Relaxed structures: Fm-3m Al(111) on Fddd InOF(100)

12 cells of Al(111) on 2 of InOF(100), with [01-1] along [010]; the film is strained by +4.9% and −0.6% in the plane and −1.4% along its normal. The learned potential PET-MAD placed the film on the substrate, for up to three pairs of terminations. DFT then relaxed up to 6 Å on each side of the interface, with the rest of the substrate held and the rest of the film rigid, and the same atoms of each slab alone.

The interface (Al72F44In44O44), relaxed in r2SCAN+rVV10:
204
Lattice="5.324 6.4843 0 -7.8974 6.4843 0 0 0 46.08" pbc="T T F"
F -6.731 7.365 6.572
F -0.12 7.365 6.572
In 1.622 1.986 8.114
In 0.335 8.47 8.114
O -4.1 8.724 8.098
O 2.511 8.724 8.098
O -4.904 4.08 8.209
O 1.707 4.08 8.209
In -2.83 4.215 8.571
In -4.117 10.7 8.571
F -0.969 5.085 8.698
F -2.255 11.57 8.698
F -0.238 1.673 9.126
F -1.525 8.157 9.126
In -5.718 5.169 9.808
In 0.893 5.169 9.808
In -3.489 7.76 9.848
In 3.122 7.76 9.848
O -5.659 7.332 9.862
O 0.952 7.332 9.862
O -3.494 5.634 9.958
O 3.117 5.634 9.958
F -2.195 3.374 10.617
F -3.482 9.858 10.617
F 1.043 3.311 10.868
F -0.244 9.795 10.868
In 1.074 1.32 11.607
O -0.235 5.61 11.619
In -0.213 7.805 11.607
O -1.522 12.094 11.619
O -1.085 0.945 11.652
O -2.372 7.429 11.652
In -2.377 5.269 11.754
In 4.233 5.269 11.754
F -4.902 8.207 12.469
F 1.709 8.207 12.469
F -4.273 4.923 12.595
F 2.338 4.923 12.595
In -1.709 1.944 13.411
O 0.436 2.356 13.411
O -1.723 4.129 13.411
In 0.422 4.54 13.411
In -2.996 8.429 13.411
O -0.85 8.84 13.411
O -3.01 10.613 13.411
In -0.865 11.024 13.411
F -6.245 6.484 14.292
F -2.939 6.484 14.292
F 0.366 6.484 14.292
F 3.671 6.484 14.292
In 1.597 1.945 15.173
O -2.869 2.356 15.173
O -5.028 4.129 15.173
O 1.582 4.129 15.173
In -2.883 4.54 15.173
In 3.727 4.54 15.173
In 0.31 8.429 15.173
O -4.156 8.84 15.173
F -0.322 1.621 16.053
F -0.965 4.863 16.053
F -1.608 8.105 16.053
F -2.252 11.348 16.053
In -5.657 5.187 16.934
In 0.953 5.187 16.934
O -3.512 5.598 16.934
O 3.098 5.598 16.934
O -5.672 7.371 16.934
O 0.939 7.371 16.934
In -3.527 7.782 16.934
In 3.084 7.782 16.934
F -2.296 3.242 17.814
F 1.009 3.242 17.814
F -3.583 9.726 17.814
F -0.277 9.726 17.814
O -1.08 0.886 18.695
In 1.065 1.298 18.695
In -2.352 5.187 18.695
In 4.259 5.187 18.695
O -6.818 5.598 18.695
O -0.207 5.598 18.695
O -2.366 7.371 18.695
In -0.221 7.782 18.695
F -4.27 4.863 19.576
F 2.34 4.863 19.576
F -4.914 8.105 19.576
F 1.697 8.105 19.576
In -1.709 1.944 20.456
O 0.436 2.356 20.456
O -1.723 4.129 20.456
In 0.422 4.54 20.456
In -2.996 8.429 20.456
O -0.85 8.84 20.456
O -3.01 10.613 20.456
In -0.865 11.024 20.456
F -6.262 6.481 21.364
F -2.793 6.501 21.352
F 3.879 6.525 21.366
F 0.43 6.433 21.557
O -2.822 2.354 22.242
O 1.625 4.098 22.21
In -2.901 4.554 22.202
In -6.29 8.416 22.196
In 0.331 8.528 22.201
O -4.166 8.803 22.151
O -5.043 4.189 22.27
In -4.115 11.023 22.25
F -0.94 4.579 23.011
F -1.565 8.203 23.156
F -2.234 11.444 23.198
In 0.89 5.444 23.657
F -0.194 1.861 23.761
O 3.065 5.754 23.871
In -3.491 7.817 23.924
O -3.461 5.671 23.95
O -5.649 7.431 24.024
O 0.888 7.563 24.015
In -5.678 5.293 24.095
In 3.041 7.877 24.114
F -3.834 9.813 24.496
F -2.655 3.272 24.955
F -0.451 9.956 25.054
F 1.579 3.943 25.331
O -0.305 5.569 25.425
In 1.063 1.576 25.713
In 3.981 5.085 25.714
In -2.438 5.238 25.765
O -2.471 7.619 25.808
In -0.24 7.927 25.767
O -1.932 12.418 25.918
O 3.35 7.198 26.144
F -4.667 5.686 26.314
Al 0.457 4.518 26.632
F 1.727 5.51 27.374
Al -2.788 7.908 27.567
Al -7.282 5.995 27.762
Al 2.748 7.155 27.792
Al -4.552 5.731 28.123
Al -3.761 10.371 28.191
Al -0.57 2.739 28.269
Al -5.571 8.306 28.262
Al -3.493 3.169 28.384
Al -1.768 5.349 28.416
Al -0.006 7.583 28.418
Al -1.027 10.036 28.401
Al 4.211 5.915 30.205
Al 0.698 1.532 30.483
Al 2.483 3.704 30.498
Al -6.146 5.325 30.546
Al 1.435 6.415 30.53
Al -2.131 2.07 30.553
Al -0.365 4.276 30.587
Al -3.312 4.805 30.608
Al -1.511 6.962 30.629
Al -4.305 7.423 30.562
Al 0.269 9.112 30.639
Al -2.582 9.61 30.607
Al -0.858 1 32.829
Al 0.917 3.162 32.829
Al -1.944 3.702 32.829
Al -4.806 4.242 32.829
Al 2.692 5.323 32.829
Al -0.17 5.863 32.829
Al -3.031 6.404 32.829
Al -5.893 6.944 32.829
Al 1.605 8.025 32.829
Al -1.257 8.565 32.829
Al -4.119 9.105 32.829
Al -2.344 11.267 32.829
Al -0.628 2.621 35.093
Al -3.49 3.161 35.093
Al 1.146 4.782 35.093
Al -1.715 5.323 35.093
Al -4.577 5.863 35.093
Al -7.439 6.404 35.093
Al 2.921 6.944 35.093
Al 0.059 7.484 35.093
Al -2.802 8.025 35.093
Al -5.664 8.565 35.093
Al -1.028 10.186 35.093
Al -3.889 10.726 35.093
Al 0.662 1.559 37.349
Al -2.2 2.1 37.349
Al 2.436 3.721 37.349
Al -0.425 4.261 37.349
Al -3.287 4.802 37.349
Al -6.149 5.342 37.349
Al 4.211 5.882 37.349
Al 1.349 6.423 37.349
Al -1.513 6.963 37.349
Al -4.374 7.503 37.349
Al 0.262 9.124 37.349
Al -2.6 9.665 37.349
Al -0.9 1.027 39.638
Al 0.875 3.188 39.638
Al -1.987 3.729 39.638
Al -4.849 4.269 39.638
Al 2.649 5.35 39.638
Al -0.212 5.89 39.638
Al -3.074 6.431 39.638
Al -5.936 6.971 39.638
Al 1.562 8.052 39.638
Al -1.299 8.592 39.638
Al -4.161 9.132 39.638
Al -2.386 11.294 39.638

The strained slab of Fm-3m Al(111) alone (Al72), relaxed in r2SCAN+rVV10:
72
Lattice="5.324 6.4843 0 -7.8974 6.4843 0 0 0 25.6" pbc="T T F"
Al -0.591 2.604 7.111
Al -3.453 3.145 7.111
Al 1.184 4.766 7.111
Al -1.679 5.306 7.111
Al -4.54 5.846 7.111
Al -7.402 6.386 7.111
Al 2.958 6.927 7.111
Al 0.097 7.467 7.111
Al -2.766 8.008 7.111
Al -5.627 8.548 7.111
Al -0.991 10.169 7.112
Al -3.853 10.71 7.111
Al 0.713 1.532 9.433
Al -2.148 2.073 9.433
Al 2.488 3.694 9.433
Al -0.374 4.234 9.433
Al -3.236 4.774 9.433
Al -6.097 5.314 9.433
Al 4.263 5.855 9.433
Al 1.401 6.396 9.433
Al -1.461 6.936 9.433
Al -4.322 7.476 9.433
Al 0.314 9.097 9.433
Al -2.548 9.637 9.433
Al -0.856 1.009 11.668
Al 0.919 3.17 11.668
Al -1.943 3.711 11.668
Al -4.804 4.251 11.668
Al 2.694 5.332 11.668
Al -0.168 5.872 11.668
Al -3.03 6.412 11.668
Al -5.891 6.953 11.668
Al 1.607 8.034 11.668
Al -1.255 8.574 11.668
Al -4.117 9.114 11.668
Al -2.342 11.276 11.668
Al -0.626 2.63 13.931
Al -3.488 3.17 13.931
Al 1.148 4.791 13.931
Al -1.714 5.332 13.931
Al -4.575 5.872 13.931
Al -7.437 6.412 13.931
Al 2.923 6.953 13.931
Al 0.061 7.493 13.931
Al -2.801 8.034 13.931
Al -5.662 8.574 13.931
Al -1.026 10.195 13.931
Al -3.888 10.735 13.931
Al 0.663 1.568 16.188
Al -2.198 2.109 16.188
Al 2.438 3.73 16.188
Al -0.424 4.27 16.188
Al -3.285 4.81 16.188
Al -6.147 5.351 16.188
Al 4.213 5.891 16.188
Al 1.351 6.431 16.188
Al -1.511 6.972 16.188
Al -4.372 7.512 16.188
Al 0.264 9.133 16.188
Al -2.598 9.674 16.188
Al -0.898 1.036 18.477
Al 0.876 3.197 18.477
Al -1.985 3.737 18.477
Al -4.847 4.278 18.477
Al 2.651 5.359 18.477
Al -0.211 5.899 18.477
Al -3.072 6.439 18.477
Al -5.934 6.98 18.477
Al 1.564 8.06 18.477
Al -1.298 8.601 18.477
Al -4.159 9.141 18.477
Al -2.385 11.303 18.477
